Relaxed structures: Fm-3m Pt(111) on Pnma Ni3B(010)

13 cells of Pt(111) on 4 of Ni3B(010), with [13-4] along [102]; the film is strained by +2.4% and −0.4% in the plane and −1.2% along its normal. The learned potential PET-MAD placed the film on the substrate, for up to three pairs of terminations. DFT then relaxed up to 6 Å on each side of the interface, with the rest of the substrate held and the rest of the film rigid, and the same atoms of each slab alone.

The interface (B32Ni96Pt78), relaxed in r2SCAN+rVV10:
206
Lattice="8.6554 5.1392 0 -8.6554 5.1392 0 0 0 38.4" pbc="T T F"
Ni -1.607 2.408 6.807
Ni 2.721 2.408 6.807
Ni -4.889 4.976 6.804
Ni -0.561 4.976 6.804
Ni 3.766 4.976 6.804
Ni 8.094 4.976 6.804
Ni -1.607 7.547 6.807
Ni 2.721 7.547 6.807
B -4.162 3.189 6.951
B 0.165 3.189 6.951
B 4.493 3.189 6.951
B -6.66 5.758 6.953
B -2.333 5.758 6.953
B 1.995 5.758 6.953
B 6.323 5.758 6.953
B 0.165 8.328 6.951
Ni 0.641 1.612 7.901
Ni -2.811 4.181 7.902
Ni 1.517 4.181 7.902
Ni 5.845 4.181 7.902
Ni -3.686 6.751 7.901
Ni 0.641 6.751 7.901
Ni 4.969 6.751 7.901
Ni 1.517 9.32 7.902
Ni -1.511 0.917 8.839
Ni -4.986 3.49 8.839
Ni -0.658 3.49 8.839
Ni 3.67 3.49 8.839
Ni -5.839 6.056 8.839
Ni -1.511 6.056 8.839
Ni 2.816 6.056 8.839
Ni -0.658 8.63 8.839
Ni -2.738 2.716 10.022
Ni 1.59 2.716 10.022
Ni -8.084 5.287 10.023
Ni -3.756 5.287 10.023
Ni 0.572 5.287 10.023
Ni 4.899 5.287 10.023
Ni -2.738 7.855 10.022
Ni 1.59 7.855 10.022
B -0.256 1.964 10.052
B -6.241 4.532 10.056
B -1.913 4.532 10.056
B 2.414 4.532 10.056
B 6.742 4.532 10.056
B -4.584 7.103 10.052
B -0.256 7.103 10.052
B 4.072 7.103 10.052
Ni -1.494 0.927 11.266
Ni -4.997 3.496 11.266
Ni -0.669 3.496 11.266
Ni 3.658 3.496 11.266
Ni -5.822 6.066 11.266
Ni -1.495 6.066 11.266
Ni 2.833 6.066 11.266
Ni -0.669 8.635 11.266
Ni 0.669 1.643 12.073
Ni -2.833 4.213 12.073
Ni 1.495 4.213 12.073
Ni 5.822 4.213 12.073
Ni -3.658 6.782 12.073
Ni 0.669 6.782 12.073
Ni 4.997 6.782 12.073
Ni 1.494 9.352 12.073
Ni -1.599 2.431 13.305
Ni 2.729 2.431 13.305
B -4.061 3.174 13.305
B 0.266 3.174 13.305
B 4.594 3.174 13.305
Ni -4.893 5.001 13.305
Ni -0.565 5.001 13.305
Ni 3.763 5.001 13.305
Ni 8.091 5.001 13.305
B -6.758 5.744 13.305
B -2.43 5.744 13.305
B 1.898 5.744 13.305
B 6.225 5.744 13.305
Ni -1.599 7.57 13.305
Ni 2.729 7.57 13.305
B 0.266 8.313 13.305
Ni 0.646 1.661 14.504
Ni -2.834 4.196 14.526
Ni 1.496 4.24 14.526
Ni 5.844 4.208 14.521
Ni -3.662 6.779 14.517
Ni 0.655 6.767 14.529
Ni 5 6.781 14.532
Ni 1.504 9.346 14.513
Ni 3.67 3.507 15.319
Ni -5.858 6.069 15.331
Ni -0.651 8.633 15.349
Ni -1.483 0.919 15.367
Ni -5.014 3.46 15.401
Ni -0.664 3.531 15.396
Ni -1.504 6.028 15.393
Ni 2.84 6.108 15.379
Ni -3.849 5.256 16.447
Ni -2.66 2.676 16.518
Ni 1.594 2.737 16.471
Ni 4.925 5.244 16.527
Ni -8.06 5.368 16.48
B -4.592 7.104 16.529
Ni -2.691 7.805 16.519
Ni 1.546 7.915 16.505
B 6.778 4.509 16.587
B 2.449 4.555 16.555
Ni 0.546 5.286 16.565
B -0.298 7.074 16.624
B 4.116 7.114 16.648
B -0.342 2.041 16.667
B -6.192 4.561 16.656
B -1.949 4.556 16.672
Ni 3.662 3.465 17.776
Ni -5.816 6.129 17.827
Ni -0.668 8.591 17.808
Ni -1.32 0.792 17.895
Ni 2.993 5.989 17.863
Ni -5.292 3.328 18.009
Ni -0.875 3.52 18.024
Ni -1.382 6.02 18.003
Ni -3.163 4.173 18.372
Ni 1.511 4.235 18.406
Ni -3.635 6.662 18.38
Ni 5.169 6.722 18.447
Ni 0.74 1.894 18.468
Ni 5.827 4.053 18.481
Ni -7.355 4.476 18.496
Ni 0.894 6.861 18.463
Pt 2.978 2.878 20.141
Pt -1.65 1.807 20.242
Pt -4.915 5.327 20.155
Pt -0.949 9.375 20.243
Pt 2.266 5.673 20.347
Pt -4.301 2.713 20.419
Pt 0.29 3.666 20.427
Pt 4.889 5.113 20.419
Pt 1.099 0.826 20.541
Pt -2.213 4.654 20.469
Pt -0.39 6.564 20.481
Pt -2.941 7.53 20.475
Pt 1.713 8.336 20.471
Pt -0.089 2.14 22.649
Pt 4.527 3.475 22.629
Pt -5.387 3.861 22.635
Pt 1.904 4.151 22.625
Pt 6.56 5.385 22.608
Pt -3.41 5.821 22.619
Pt -6.031 6.581 22.622
Pt -2.716 3.002 22.653
Pt -0.74 4.948 22.704
Pt 3.878 6.227 22.651
Pt 1.237 6.906 22.713
Pt -1.447 7.774 22.698
Pt 0.554 9.638 22.693
Pt -0.542 0.625 24.878
Pt 1.473 2.609 24.878
Pt -1.188 3.382 24.888
Pt 6.111 3.816 24.888
Pt -3.854 4.215 24.87
Pt 3.453 4.609 24.872
Pt -6.52 4.999 24.879
Pt 0.805 5.367 24.906
Pt -1.866 6.164 24.897
Pt 5.457 6.576 24.875
Pt -4.519 6.979 24.856
Pt 2.804 7.386 24.891
Pt 0.126 8.138 24.912
Pt 1.022 1.042 27.097
Pt -1.641 1.833 27.097
Pt -4.305 2.623 27.097
Pt 3.019 3.019 27.097
Pt 0.356 3.809 27.097
Pt -2.307 4.6 27.097
Pt 5.016 4.995 27.097
Pt -4.971 5.391 27.097
Pt 2.353 5.786 27.097
Pt -0.31 6.577 27.097
Pt -2.973 7.367 27.097
Pt 1.687 8.553 27.097
Pt -0.976 9.344 27.097
Pt -0.077 2.236 29.315
Pt -2.74 3.027 29.315
Pt 4.584 3.422 29.315
Pt -5.403 3.818 29.315
Pt 1.92 4.213 29.315
Pt -0.743 5.004 29.315
Pt 6.581 5.399 29.315
Pt -3.406 5.794 29.315
Pt 3.918 6.19 29.315
Pt -6.069 6.585 29.315
Pt 1.255 6.98 29.315
Pt -1.409 7.771 29.315
Pt 0.589 9.748 29.315
Pt -0.511 0.663 31.574
Pt 1.487 2.64 31.574
Pt -1.177 3.431 31.574
Pt 6.147 3.826 31.574
Pt -3.84 4.221 31.574
Pt 3.484 4.617 31.574
Pt -6.503 5.012 31.574
Pt 0.821 5.407 31.574
Pt -1.843 6.198 31.574
Pt 5.481 6.593 31.574
Pt -4.506 6.989 31.574
Pt 2.818 7.384 31.574
Pt 0.155 8.175 31.574

The strained slab of Fm-3m Pt(111) alone (Pt78), relaxed in r2SCAN+rVV10:
78
Lattice="8.6554 5.1392 0 -8.6554 5.1392 0 0 0 25.6" pbc="T T F"
Pt 0.992 1.031 7.242
Pt -1.672 1.82 7.242
Pt -4.335 2.611 7.242
Pt 2.989 3.006 7.242
Pt 0.325 3.796 7.242
Pt -2.338 4.587 7.242
Pt 4.986 4.983 7.242
Pt -5.001 5.379 7.242
Pt 2.323 5.773 7.243
Pt -0.34 6.564 7.242
Pt -3.003 7.355 7.242
Pt 1.657 8.541 7.243
Pt -1.006 9.332 7.243
Pt -0.098 2.221 9.5
Pt -2.761 3.012 9.5
Pt 4.563 3.408 9.499
Pt -5.424 3.803 9.499
Pt 1.899 4.198 9.499
Pt -0.763 4.989 9.499
Pt 6.56 5.385 9.5
Pt -3.426 5.779 9.5
Pt 3.897 6.175 9.5
Pt -6.089 6.57 9.5
Pt 1.234 6.966 9.499
Pt -1.429 7.757 9.499
Pt 0.568 9.734 9.499
Pt -0.524 0.658 11.707
Pt 1.474 2.635 11.707
Pt -1.189 3.426 11.707
Pt 6.134 3.821 11.707
Pt -3.853 4.216 11.707
Pt 3.471 4.611 11.707
Pt -6.516 5.006 11.707
Pt 0.808 5.402 11.707
Pt -1.855 6.193 11.707
Pt 5.468 6.588 11.707
Pt -4.518 6.983 11.707
Pt 2.805 7.378 11.707
Pt 0.142 8.169 11.707
Pt 1.041 1.067 13.91
Pt -1.622 1.858 13.91
Pt -4.286 2.649 13.91
Pt 3.038 3.044 13.91
Pt 0.375 3.835 13.91
Pt -2.288 4.625 13.91
Pt 5.036 5.021 13.91
Pt -4.951 5.416 13.91
Pt 2.372 5.811 13.91
Pt -0.291 6.602 13.91
Pt -2.954 7.393 13.91
Pt 1.707 8.579 13.91
Pt -0.957 9.369 13.91
Pt -0.058 2.262 16.128
Pt -2.721 3.052 16.128
Pt 4.603 3.448 16.128
Pt -5.384 3.843 16.128
Pt 1.94 4.238 16.128
Pt -0.724 5.029 16.128
Pt 6.6 5.424 16.128
Pt -3.387 5.82 16.128
Pt 3.937 6.215 16.128
Pt -6.05 6.61 16.128
Pt 1.274 7.005 16.128
Pt -1.389 7.796 16.128
Pt 0.608 9.773 16.128
Pt -0.492 0.689 18.387
Pt 1.506 2.665 18.387
Pt -1.158 3.456 18.387
Pt 6.166 3.851 18.387
Pt -3.821 4.247 18.387
Pt 3.503 4.642 18.387
Pt -6.484 5.037 18.387
Pt 0.84 5.433 18.387
Pt -1.823 6.223 18.387
Pt 5.5 6.619 18.387
Pt -4.487 7.014 18.387
Pt 2.837 7.409 18.387
Pt 0.174 8.2 18.387

The interface (B32Ni96Pt78), relaxed in r2SCAN+rVV10:
206
Lattice="8.6554 5.1392 0 -8.6554 5.1392 0 0 0 38.4" pbc="T T F"
Ni -1.444 0.912 6.769
Ni -5.048 3.484 6.77
Ni -0.72 3.484 6.77
Ni 3.607 3.484 6.77
Ni -5.771 6.051 6.769
Ni -1.444 6.051 6.769
Ni 2.884 6.051 6.769
Ni -0.72 8.623 6.77
Ni 0.711 1.646 7.348
Ni -3.617 6.785 7.348
Ni 0.711 6.785 7.348
Ni 5.039 6.785 7.348
Ni -2.874 4.216 7.351
Ni 1.454 4.216 7.351
Ni 5.782 4.216 7.351
Ni 1.454 9.355 7.351
B -4.053 3.156 8.601
B 0.274 3.156 8.601
B 4.602 3.156 8.601
B -6.768 5.727 8.602
B -2.44 5.727 8.602
B 1.888 5.727 8.602
B 6.215 5.727 8.602
B 0.274 8.296 8.601
Ni -1.621 2.427 8.656
Ni 2.706 2.427 8.656
Ni -4.869 4.996 8.656
Ni -0.541 4.996 8.656
Ni 3.786 4.996 8.656
Ni 8.114 4.996 8.656
Ni -1.621 7.566 8.656
Ni 2.706 7.566 8.656
Ni 0.661 1.637 9.854
Ni -2.826 4.207 9.854
Ni 1.501 4.207 9.854
Ni 5.829 4.207 9.854
Ni -3.667 6.777 9.854
Ni 0.661 6.777 9.854
Ni 4.989 6.777 9.854
Ni 1.501 9.346 9.854
Ni -1.501 0.929 10.655
Ni -4.991 3.499 10.656
Ni -0.664 3.499 10.656
Ni 3.664 3.499 10.656
Ni -5.829 6.068 10.655
Ni -1.501 6.068 10.655
Ni 2.826 6.068 10.655
Ni -0.663 8.638 10.656
B -0.266 1.965 11.879
Ni -2.729 2.708 11.879
Ni 1.599 2.708 11.879
B -6.225 4.535 11.879
B -1.898 4.535 11.879
B 2.43 4.535 11.879
B 6.758 4.535 11.879
Ni -8.091 5.278 11.879
Ni -3.763 5.278 11.879
Ni 0.565 5.278 11.879
Ni 4.893 5.278 11.879
B -4.594 7.104 11.879
B -0.266 7.104 11.879
B 4.061 7.104 11.879
Ni -2.729 7.847 11.879
Ni 1.599 7.847 11.879
Ni -1.494 0.927 13.11
Ni -4.997 3.496 13.11
Ni -0.669 3.496 13.11
Ni 3.658 3.496 13.11
Ni -5.822 6.066 13.11
Ni -1.495 6.066 13.11
Ni 2.833 6.066 13.11
Ni -0.669 8.635 13.11
Ni 0.66 1.635 13.914
Ni -2.823 4.206 13.913
Ni 1.49 4.207 13.906
Ni 5.827 4.216 13.925
Ni -3.651 6.789 13.912
Ni 0.662 6.778 13.904
Ni 5.005 6.785 13.91
Ni 1.483 9.356 13.887
Ni 2.749 2.409 15.139
B -4.039 3.177 15.137
B 0.264 3.162 15.138
Ni -4.881 4.995 15.13
Ni 3.76 4.99 15.136
B -6.753 5.741 15.112
B -2.42 5.747 15.122
B 1.875 5.744 15.127
Ni 2.732 7.577 15.128
B 0.241 8.313 15.117
Ni -1.596 2.423 15.195
B 4.632 3.163 15.15
Ni -0.567 4.984 15.187
Ni 8.068 4.997 15.196
B 6.22 5.75 15.158
Ni -1.609 7.575 15.195
Ni 1.519 4.183 16.348
Ni 1.483 9.327 16.299
Ni 0.684 1.637 16.371
Ni -2.794 4.246 16.378
Ni 5.833 4.242 16.408
Ni -3.64 6.741 16.379
Ni 0.609 6.784 16.355
Ni 4.965 6.778 16.359
Ni 3.703 3.459 17.134
Ni 2.761 6.109 17.123
Ni -4.976 3.58 17.178
Ni -5.803 5.991 17.193
Ni -1.479 0.922 17.297
Ni -0.641 3.446 17.297
Ni -1.479 6.08 17.329
Ni -0.704 8.604 17.3
Ni 1.639 7.924 18.237
Ni 1.761 2.643 18.338
Ni -2.809 2.676 18.323
B -1.954 4.476 18.346
B 2.54 4.537 18.274
Ni -7.99 5.224 18.274
B 3.92 7.165 18.316
Ni 0.649 5.205 18.364
Ni -3.779 5.35 18.446
Ni 4.681 5.293 18.365
Ni -2.854 7.861 18.41
B -0.182 1.939 18.548
B 6.634 4.566 18.537
B -4.769 7.151 18.465
B -6.061 4.569 18.601
B -0.207 7.052 18.563
Pt -1.555 1.042 19.986
Pt -0.752 8.624 19.958
Pt 0.278 3.156 20.292
Pt 2.445 4.969 20.286
Pt 4.408 7.002 20.322
Pt 3.161 2.287 20.416
Pt -2.319 4.018 20.357
Pt -5.047 4.593 20.442
Pt 5.189 4.165 20.489
Pt -0.291 5.966 20.476
Pt -7.519 5.583 20.588
Pt -2.929 6.626 20.567
Pt 1.795 7.721 20.631
Pt -2.664 2.29 22.582
Pt 6.706 4.722 22.611
Pt 3.985 5.447 22.636
Pt -0.061 1.585 22.654
Pt 1.942 3.482 22.655
Pt -0.727 4.294 22.663
Pt -3.359 5.069 22.736
Pt -1.335 7.114 22.713
Pt 3.355 8.19 22.743
Pt 0.639 9.033 22.675
Pt -6.005 5.869 22.776
Pt 1.314 6.182 22.752
Pt -4.021 7.865 22.756
Pt 1.518 1.927 24.935
Pt -1.151 2.7 24.91
Pt -3.777 3.489 24.922
Pt 3.511 3.909 24.922
Pt -6.452 4.274 24.944
Pt 0.837 4.666 24.93
Pt 8.195 5.095 24.887
Pt -1.789 5.492 24.943
Pt 5.529 5.878 24.895
Pt 2.872 6.638 24.932
Pt 0.201 7.471 24.926
Pt -2.453 8.284 24.932
Pt -4.452 6.276 24.955
Pt -1.583 1.135 27.142
Pt 3.078 2.321 27.142
Pt 0.414 3.111 27.142
Pt -2.249 3.902 27.142
Pt 5.075 4.297 27.142
Pt -4.912 4.693 27.142
Pt 2.412 5.088 27.142
Pt -7.575 5.483 27.142
Pt -0.251 5.879 27.142
Pt -2.915 6.669 27.142
Pt 4.409 7.065 27.142
Pt 1.746 7.855 27.142
Pt -0.917 8.646 27.142
Pt -0.018 1.538 29.36
Pt -2.682 2.329 29.36
Pt 1.979 3.515 29.36
Pt -0.684 4.306 29.36
Pt 6.64 4.701 29.36
Pt -3.347 5.096 29.36
Pt 3.976 5.492 29.36
Pt -6.011 5.887 29.36
Pt 1.313 6.282 29.36
Pt -1.35 7.073 29.36
Pt -4.013 7.864 29.36
Pt 3.31 8.259 29.36
Pt 0.647 9.05 29.36
Pt 1.545 1.942 31.619
Pt -1.118 2.733 31.619
Pt -3.781 3.523 31.619
Pt 3.542 3.919 31.619
Pt -6.445 4.314 31.619
Pt 0.879 4.709 31.619
Pt 8.203 5.105 31.619
Pt -1.784 5.5 31.619
Pt 5.54 5.895 31.619
Pt -4.447 6.291 31.619
Pt 2.876 6.686 31.619
Pt 0.213 7.477 31.619
Pt -2.45 8.267 31.619

The interface (B32Ni96Pt78), relaxed in r2SCAN+rVV10:
206
Lattice="8.6554 5.1392 0 -8.6554 5.1392 0 0 0 38.4" pbc="T T F"
Ni 0.685 1.649 6.592
Ni -2.857 4.216 6.592
Ni 1.47 4.216 6.592
Ni 5.798 4.216 6.592
Ni -3.643 6.788 6.592
Ni 0.685 6.788 6.592
Ni 5.013 6.788 6.592
Ni 1.47 9.356 6.592
Ni -1.563 2.423 7.676
Ni 2.764 2.423 7.676
Ni -4.934 4.995 7.676
Ni -0.606 4.995 7.676
Ni 3.721 4.995 7.676
Ni 8.049 4.995 7.676
B -6.772 5.75 7.749
B -2.444 5.75 7.749
B 1.883 5.75 7.749
B 6.211 5.75 7.749
Ni -1.563 7.562 7.676
Ni 2.764 7.562 7.676
B -4.055 3.183 7.75
B 0.273 3.183 7.75
B 4.601 3.183 7.75
B 0.273 8.322 7.75
Ni 0.659 1.638 8.978
Ni -2.827 4.205 8.978
Ni 1.5 4.205 8.978
Ni 5.828 4.205 8.978
Ni -3.668 6.777 8.978
Ni 0.659 6.777 8.978
Ni 4.987 6.777 8.978
Ni 1.5 9.344 8.978
Ni -1.5 0.93 9.743
Ni -4.996 3.501 9.744
Ni -0.668 3.501 9.744
Ni 3.66 3.501 9.744
Ni -5.828 6.069 9.743
Ni -1.5 6.069 9.743
Ni 2.828 6.069 9.743
Ni -0.668 8.64 9.744
B -0.263 1.967 10.972
Ni -2.727 2.713 10.986
Ni 1.6 2.713 10.986
B -6.232 4.537 10.974
B -1.904 4.537 10.974
B 2.424 4.537 10.974
B 6.751 4.537 10.974
Ni -8.094 5.284 10.986
Ni -3.766 5.284 10.986
Ni 0.562 5.284 10.986
Ni 4.889 5.284 10.986
B -4.591 7.106 10.972
B -0.263 7.106 10.972
B 4.064 7.106 10.972
Ni -2.727 7.853 10.986
Ni 1.6 7.853 10.986
Ni -1.494 0.927 12.2
Ni -4.997 3.496 12.2
Ni -0.669 3.496 12.2
Ni 3.658 3.496 12.2
Ni -5.822 6.066 12.2
Ni -1.495 6.066 12.2
Ni 2.833 6.066 12.2
Ni -0.669 8.635 12.2
Ni 0.669 1.643 13.008
Ni -2.833 4.213 13.008
Ni 1.495 4.213 13.008
Ni 5.822 4.213 13.008
Ni -3.658 6.782 13.008
Ni 0.669 6.782 13.008
Ni 4.997 6.782 13.008
Ni 1.494 9.352 13.008
Ni -1.586 2.433 14.234
Ni 2.714 2.438 14.212
B -4.067 3.18 14.231
B 4.592 3.175 14.239
Ni -4.884 5.013 14.212
Ni -0.555 4.987 14.232
Ni 3.774 5.007 14.214
Ni 8.102 4.998 14.229
B -6.766 5.741 14.245
B -2.422 5.74 14.235
B 1.901 5.731 14.24
B 6.235 5.743 14.236
Ni -1.591 7.564 14.217
Ni 2.719 7.572 14.22
B 0.286 3.162 14.258
B 0.284 8.297 14.253
Ni 0.697 1.655 15.51
Ni -2.833 4.22 15.47
Ni 1.471 4.223 15.503
Ni 5.827 4.22 15.472
Ni -3.626 6.798 15.469
Ni 0.707 6.765 15.497
Ni 5.02 6.797 15.459
Ni 1.476 9.367 15.49
Ni -5.003 3.517 16.217
Ni 3.65 3.499 16.215
Ni -1.469 6.048 16.248
Ni -5.802 6.075 16.219
Ni 2.865 6.063 16.239
Ni -0.66 8.59 16.237
Ni -1.468 0.929 16.256
Ni -0.67 3.482 16.297
B -6.236 4.535 17.405
B 2.463 4.528 17.441
B 6.82 4.485 17.429
B -0.208 7.027 17.423
B -4.619 7.116 17.432
B 4.021 7.152 17.441
B -0.257 1.931 17.515
Ni -2.796 2.715 17.523
B -1.892 4.531 17.471
Ni -3.716 5.321 17.541
Ni 5.012 5.339 17.534
Ni -8.075 5.233 17.62
Ni -2.751 7.842 17.561
Ni 1.614 7.812 17.613
Ni 1.572 2.746 17.65
Ni 0.608 5.218 17.681
Ni 3.816 3.541 18.602
Ni -4.974 3.583 18.63
Ni 2.99 5.989 18.638
Ni -5.858 6.055 18.618
Ni -0.638 8.502 18.648
Ni -0.839 3.415 18.726
Ni 7.123 5.988 18.668
Ni -1.53 6.085 18.671
Pt 0.685 1.516 19.942
Pt 1.532 9.082 20.067
Pt -3.04 7.614 20.308
Pt 4.811 5.219 20.366
Pt 0.392 4.254 20.617
Pt -2.304 4.803 20.626
Pt -1.839 2.13 20.727
Pt 2.814 3.054 20.679
Pt 7.5 4.545 20.722
Pt -4.898 5.508 20.712
Pt -0.346 6.975 20.684
Pt -4.411 2.796 20.791
Pt 2.208 6.197 20.831
Pt -8.112 4.917 22.745
Pt -0.075 2.472 22.782
Pt 4.512 3.641 22.77
Pt 2.525 1.619 22.871
Pt -5.512 4.044 22.907
Pt 1.882 4.441 22.908
Pt -0.756 5.296 22.901
Pt 6.469 5.69 22.905
Pt -3.427 6.072 22.866
Pt 1.14 7.356 22.946
Pt -1.519 8.084 22.874
Pt -2.787 3.324 22.95
Pt 3.855 6.39 22.962
Pt -0.575 0.931 25.086
Pt 1.424 2.863 25.083
Pt -1.21 3.688 25.107
Pt 6.056 4.095 25.087
Pt -3.905 4.498 25.128
Pt 3.421 4.837 25.12
Pt -6.593 5.257 25.091
Pt 0.773 5.661 25.124
Pt -1.894 6.468 25.098
Pt 5.414 6.86 25.132
Pt -4.561 7.243 25.103
Pt 2.742 7.644 25.137
Pt 0.063 8.467 25.127
Pt 0.975 1.321 27.323
Pt -1.688 2.112 27.323
Pt -4.351 2.903 27.323
Pt 2.973 3.298 27.323
Pt 0.309 4.089 27.323
Pt -2.354 4.879 27.323
Pt 4.97 5.275 27.323
Pt -5.017 5.67 27.323
Pt 2.307 6.065 27.323
Pt -0.356 6.856 27.323
Pt -3.019 7.647 27.323
Pt 1.641 8.833 27.323
Pt -1.022 9.623 27.323
Pt 2.54 1.725 29.541
Pt -0.123 2.516 29.541
Pt -2.787 3.306 29.541
Pt 4.537 3.702 29.541
Pt -5.45 4.097 29.541
Pt 1.874 4.492 29.541
Pt -8.113 4.888 29.541
Pt -0.789 5.283 29.541
Pt 6.535 5.678 29.541
Pt -3.452 6.074 29.541
Pt 3.872 6.469 29.541
Pt 1.208 7.26 29.541
Pt -1.455 8.05 29.541
Pt -0.557 0.943 31.8
Pt 1.44 2.92 31.8
Pt -1.223 3.71 31.8
Pt 6.101 4.105 31.8
Pt -3.886 4.501 31.8
Pt 3.438 4.896 31.8
Pt -6.55 5.291 31.8
Pt 0.774 5.687 31.8
Pt -1.889 6.477 31.8
Pt 5.435 6.873 31.8
Pt -4.552 7.268 31.8
Pt 2.772 7.663 31.8
Pt 0.109 8.454 31.8
